Relaxed structures from a DFT study of the gas-phase reaction Hf(CH3O)(MeCp)2(CH3) + Si(OH)(NH2)3 → Hf(OSi(NH2)3)(CH3O)(MeCp)(CH3) + MeCpH; second reactant: a molecular model of a silanol on nitride, surface modeled: silicon nitride, MeCpH: 1-methylcyclopentadiene

They can include metastable forms and fragments. Learned potentials proposed many of the starting structures.

A free molecule (8 C, 19 H, 1 Hf, 3 N, 2 O and 1 Si atoms, singlet), relaxed in ωB97X-D3(BJ):
34
pbc="F F F"
Hf -0.448 0.511 0.768
C 0.266 2.481 -0.034
H -0.459 3.302 0.104
H 1.185 2.768 0.512
H 0.518 2.443 -1.109
C -0.723 0.156 -2.716
H -0.847 1.182 -3.093
H 0.354 -0.009 -2.55
H -1.061 -0.537 -3.503
C -1.521 -0.042 -1.455
C -2.359 0.923 -0.83
H -2.529 1.936 -1.195
C -2.921 0.348 0.338
H -3.593 0.843 1.04
C -2.421 -0.974 0.452
H -2.65 -1.68 1.251
C -1.566 -1.215 -0.658
H -1.002 -2.129 -0.844
C -1.445 1.012 3.846
H -2.512 0.74 3.744
H -1.39 2.05 4.219
H -0.993 0.35 4.607
O -0.776 0.893 2.629
N 1.87 -2.584 -1.26
H 1.404 -2.464 -2.144
H 1.778 -3.513 -0.885
Si 2.314 -1.255 -0.277
N 2.729 -0.031 -1.422
H 3.456 -0.206 -2.1
H 2.751 0.929 -1.11
N 3.474 -1.89 0.816
H 4.31 -2.345 0.485
H 3.619 -1.436 1.704
O 1.186 -0.56 0.669

The products' complex (14 C, 27 H, 1 Hf, 3 N, 2 O and 1 Si atoms, singlet), relaxed in ωB97X-D3(BJ):
48
pbc="F F F"
Hf -1.308 0.994 -0.434
C -1.982 2.69 -1.734
H -3.049 2.946 -1.614
H -1.804 2.515 -2.809
H -1.398 3.585 -1.449
C -3.467 0.174 -3.208
H -4.152 -0.57 -3.648
H -2.659 0.355 -3.932
H -4.025 1.112 -3.077
C -2.924 -0.33 -1.901
C -1.752 -1.111 -1.725
H -1.033 -1.357 -2.508
C -1.645 -1.461 -0.352
H -0.832 -2.021 0.108
C -2.756 -0.898 0.327
H -2.956 -0.967 1.397
C -3.535 -0.192 -0.623
H -4.448 0.368 -0.417
C 4.175 -0.52 2.21
H 4.878 -1.367 2.21
H 4.287 0.035 1.265
H 4.458 0.162 3.029
C 2.762 -0.989 2.366
C 1.582 -0.048 2.394
H 1.664 0.678 3.224
C 0.401 -0.963 2.558
H -0.633 -0.622 2.628
C 0.835 -2.24 2.608
H 0.211 -3.13 2.725
C 2.304 -2.257 2.488
H 2.922 -3.158 2.502
C -1.731 2.024 2.663
H -2.474 1.3 3.047
H -2.151 3.038 2.781
H -0.826 1.952 3.293
O -1.425 1.772 1.328
N 1.365 -0.172 -3.22
H 1.992 -0.673 -3.832
H 0.989 0.639 -3.688
Si 1.783 -0.012 -1.55
N 3.231 0.799 -1.088
H 4.121 0.456 -1.417
H 3.222 1.807 -1.04
N 1.986 -1.622 -1.018
H 2.301 -1.811 -0.077
H 1.378 -2.347 -1.363
O 0.593 0.888 -0.894
H 1.522 0.55 1.467

The reactants' complex (14 C, 27 H, 1 Hf, 3 N, 2 O and 1 Si atoms, singlet), relaxed in ωB97X-D3(BJ):
48
pbc="F F F"
Hf 0.876 0.765 0.741
C 0.721 -1.416 1.323
H 1.284 -1.681 2.236
H 1.095 -2.06 0.507
H -0.333 -1.683 1.499
C 2.758 -0.663 -1.86
H 2.616 -0.109 -2.798
H 1.892 -1.332 -1.73
H 3.656 -1.29 -1.969
C 2.907 0.281 -0.698
C 2.708 1.688 -0.71
H 2.425 2.28 -1.581
C 2.925 2.189 0.598
H 2.856 3.232 0.904
C 3.257 1.091 1.431
H 3.491 1.135 2.495
C 3.25 -0.079 0.63
H 3.465 -1.089 0.974
C -2.104 2.623 0.237
H -1.573 3.19 -0.543
H -2.883 3.279 0.66
H -2.6 1.764 -0.234
C -1.165 2.17 1.317
C -1.265 0.972 2.06
H -2.018 0.2 1.904
C -0.205 0.939 3.012
H -0.016 0.14 3.729
C 0.563 2.109 2.847
H 1.445 2.387 3.422
C -0.008 2.856 1.775
H 0.343 3.82 1.403
C -0.229 0.846 -2.332
H -1.227 1.241 -2.594
H -0.078 -0.1 -2.881
H 0.527 1.569 -2.687
O -0.13 0.636 -0.955
N -4.138 -2.79 -1.17
H -4.744 -2.059 -1.504
H -4.476 -3.709 -1.402
Si -2.469 -2.481 -0.928
N -1.316 -2.704 -2.196
H -1.086 -3.648 -2.467
H -1.365 -2.105 -3.006
N -1.975 -3.628 0.245
H -1.004 -3.674 0.514
H -2.583 -3.811 1.028
O -2.466 -0.873 -0.588
H -1.605 -0.418 -0.655
